Relaxed structures: Pm-3m HoTl(110) on I41/a BaWO4(101)

4 cells of HoTl(110) on 2 of BaWO4(101), with [001] along [11-1]; the film is strained by +1.6% and −3.5% in the plane and +0.9% along its normal. The learned potential PET-MAD placed the film on the substrate, for up to three pairs of terminations. DFT then relaxed up to 6 Å on each side of the interface, with the rest of the substrate held and the rest of the film rigid, and the same atoms of each slab alone.

The interface (16 Ba, 20 Ho, 64 O, 20 Tl and 16 W atoms), relaxed in r2SCAN+rVV10:
136
Lattice="-2.8045 6.8779 0 -8.4136 -6.8779 0 0 0 46.08" pbc="T T F"
O -6.673 -0.281 6.545
O -1.065 -0.281 6.545
Ba -8.337 1.78 6.66
Ba -2.728 1.78 6.66
O -4.987 -2.6 6.881
O -2.182 4.278 6.881
O -7.749 -3.771 7.441
O -4.944 3.107 7.441
W -5.565 -1.112 7.649
W -2.76 5.766 7.649
O -9.776 -0.011 7.915
O -4.167 -0.011 7.915
O -6.947 1.68 8.852
O -1.338 1.68 8.852
W -8.416 -4.022 9.054
W -5.611 2.856 9.054
O -6.338 -1.468 9.23
O -3.533 5.41 9.23
O -9.113 -2.562 9.807
O -3.504 -2.562 9.807
O -7.107 -4.632 10.105
O -4.302 2.246 10.105
Ba -8.409 -0.021 10.324
Ba -2.8 -0.021 10.324
Ba -5.609 -2.851 11.608
Ba -2.804 4.027 11.608
O -6.904 1.781 11.826
O -1.295 1.781 11.826
O -10.501 -0.281 12.113
O -4.892 -0.281 12.113
O -7.697 -1.322 12.578
O -2.088 -1.322 12.578
W -8.414 -5.718 12.888
W -5.609 1.16 12.888
O -7.118 -4.513 13.135
O -4.314 2.365 13.135
O -9.709 -2.912 13.922
O -4.1 -2.912 13.922
W -8.414 -1.707 14.168
W -2.804 -1.707 14.168
O -6.326 0.775 14.479
O -0.717 0.775 14.479
O -9.13 -0.266 14.944
O -3.521 -0.266 14.944
O -7.118 -2.328 15.231
O -4.314 4.55 15.231
Ba -5.609 -4.574 15.449
Ba -2.804 2.304 15.449
Ba -5.609 -0.564 16.729
Ba -2.804 6.314 16.729
O -9.709 -2.81 16.947
O -4.1 -2.81 16.947
O -7.697 -4.872 17.235
O -4.892 2.006 17.235
O -7.697 0.965 17.699
O -2.088 0.965 17.699
W -8.414 -3.431 18.01
W -5.609 3.447 18.01
O -7.118 -2.225 18.256
O -4.314 4.652 18.256
O -9.709 -0.625 19.043
O -4.1 -0.625 19.043
W -8.414 0.58 19.29
W -2.804 0.58 19.29
O -9.13 -3.816 19.6
O -6.326 3.062 19.6
O -6.326 -4.857 20.065
O -3.521 2.021 20.065
O -7.118 -0.041 20.352
O -1.509 -0.041 20.352
Ba -5.609 -2.287 20.57
Ba -2.804 4.591 20.57
Ba -8.529 -5.111 21.918
Ba -5.517 1.755 21.911
O -4.177 -0.574 22.047
O -9.881 -0.631 22.249
O -7.68 -2.565 22.332
O -4.817 4.261 22.262
O -4.757 -3.64 22.978
W -2.838 -1.227 23.047
W -8.357 -1.092 23.096
O -7.108 0.182 23.224
O -1.588 0.015 23.254
O -6.968 -5.267 24.011
O -1.698 2.882 24.144
W -5.573 -4.264 24.448
O -3.464 -1.61 24.638
O -4.365 1.771 24.552
O -8.733 -1.404 24.771
Ba -2.741 6.534 25.272
W -2.91 2.441 25.36
O -6.147 -3.008 25.59
Ba -5.635 -0.324 25.562
O -7.457 1.688 25.697
O -3.469 4.13 25.987
O -2.188 0.86 26.088
Ho -5.543 -4.214 27.598
Ho -3.562 4.157 28.123
Ho -2.239 0.888 28.211
Tl -8.724 -3.481 28.315
Tl -4.026 -1.712 28.641
Tl -10.243 0.085 28.55
Tl -5.396 1.635 28.592
Ho -7.245 -0.863 28.914
Tl -1.565 -0.9 31.108
Tl -2.964 2.542 31.105
Ho -8.27 -5.159 31.206
Tl -6.442 -2.699 31.225
Ho -9.686 -1.777 31.248
Ho -6.106 3.376 31.201
Ho -4.689 -0.023 31.334
Tl -7.961 0.909 31.289
Ho -5.792 -4.321 33.887
Tl -8.947 -3.461 33.887
Tl -4.04 -1.742 33.887
Ho -7.195 -0.882 33.887
Tl -10.35 -0.022 33.887
Ho -2.287 0.838 33.887
Tl -5.442 1.697 33.887
Ho -3.689 4.277 33.887
Ho -8.248 -5.179 36.567
Tl -6.489 -2.599 36.583
Ho -9.65 -1.741 36.567
Tl -1.582 -0.88 36.583
Ho -4.742 -0.021 36.567
Tl -7.892 0.84 36.583
Tl -2.984 2.559 36.583
Ho -6.144 3.418 36.567
Ho -5.793 -4.33 39.299
Ho -7.195 -0.891 39.299
Ho -2.287 0.828 39.299
Ho -3.69 4.267 39.299
Tl -8.951 -3.472 39.373
Tl -4.043 -1.752 39.373
Tl -10.354 -0.033 39.373
Tl -5.446 1.687 39.373

The strained slab of Pm-3m HoTl(110) alone (20 Ho and 20 Tl atoms), relaxed in r2SCAN+rVV10:
40
Lattice="-2.8045 6.8779 0 -8.4136 -6.8779 0 0 0 24" pbc="T T F"
Tl -9.154 -3.646 6.483
Tl -4.245 -1.928 6.481
Tl -10.553 -0.21 6.478
Tl -5.646 1.512 6.479
Ho -6.012 -4.503 6.654
Ho -7.41 -1.063 6.654
Ho -2.503 0.655 6.653
Ho -3.907 4.096 6.656
Ho -8.501 -5.399 9.338
Tl -6.747 -2.819 9.326
Ho -9.904 -1.958 9.34
Tl -1.839 -1.1 9.326
Ho -4.996 -0.239 9.339
Tl -8.149 0.62 9.324
Tl -3.24 2.338 9.325
Ho -6.399 3.199 9.339
Ho -6.107 -4.561 11.997
Tl -9.262 -3.701 11.997
Tl -4.354 -1.982 11.997
Ho -7.509 -1.122 11.997
Tl -10.664 -0.262 11.997
Ho -2.601 0.598 11.997
Tl -5.756 1.457 11.997
Ho -4.003 4.036 11.997
Ho -8.562 -5.42 14.678
Tl -6.804 -2.839 14.694
Ho -9.964 -1.981 14.678
Tl -1.896 -1.12 14.694
Ho -5.056 -0.261 14.678
Tl -8.206 0.6 14.694
Tl -3.298 2.319 14.694
Ho -6.459 3.178 14.678
Ho -6.107 -4.571 17.41
Ho -7.51 -1.132 17.41
Ho -2.602 0.588 17.41
Ho -4.004 4.027 17.41
Tl -9.266 -3.712 17.483
Tl -4.358 -1.992 17.483
Tl -10.668 -0.273 17.483
Tl -5.76 1.446 17.483
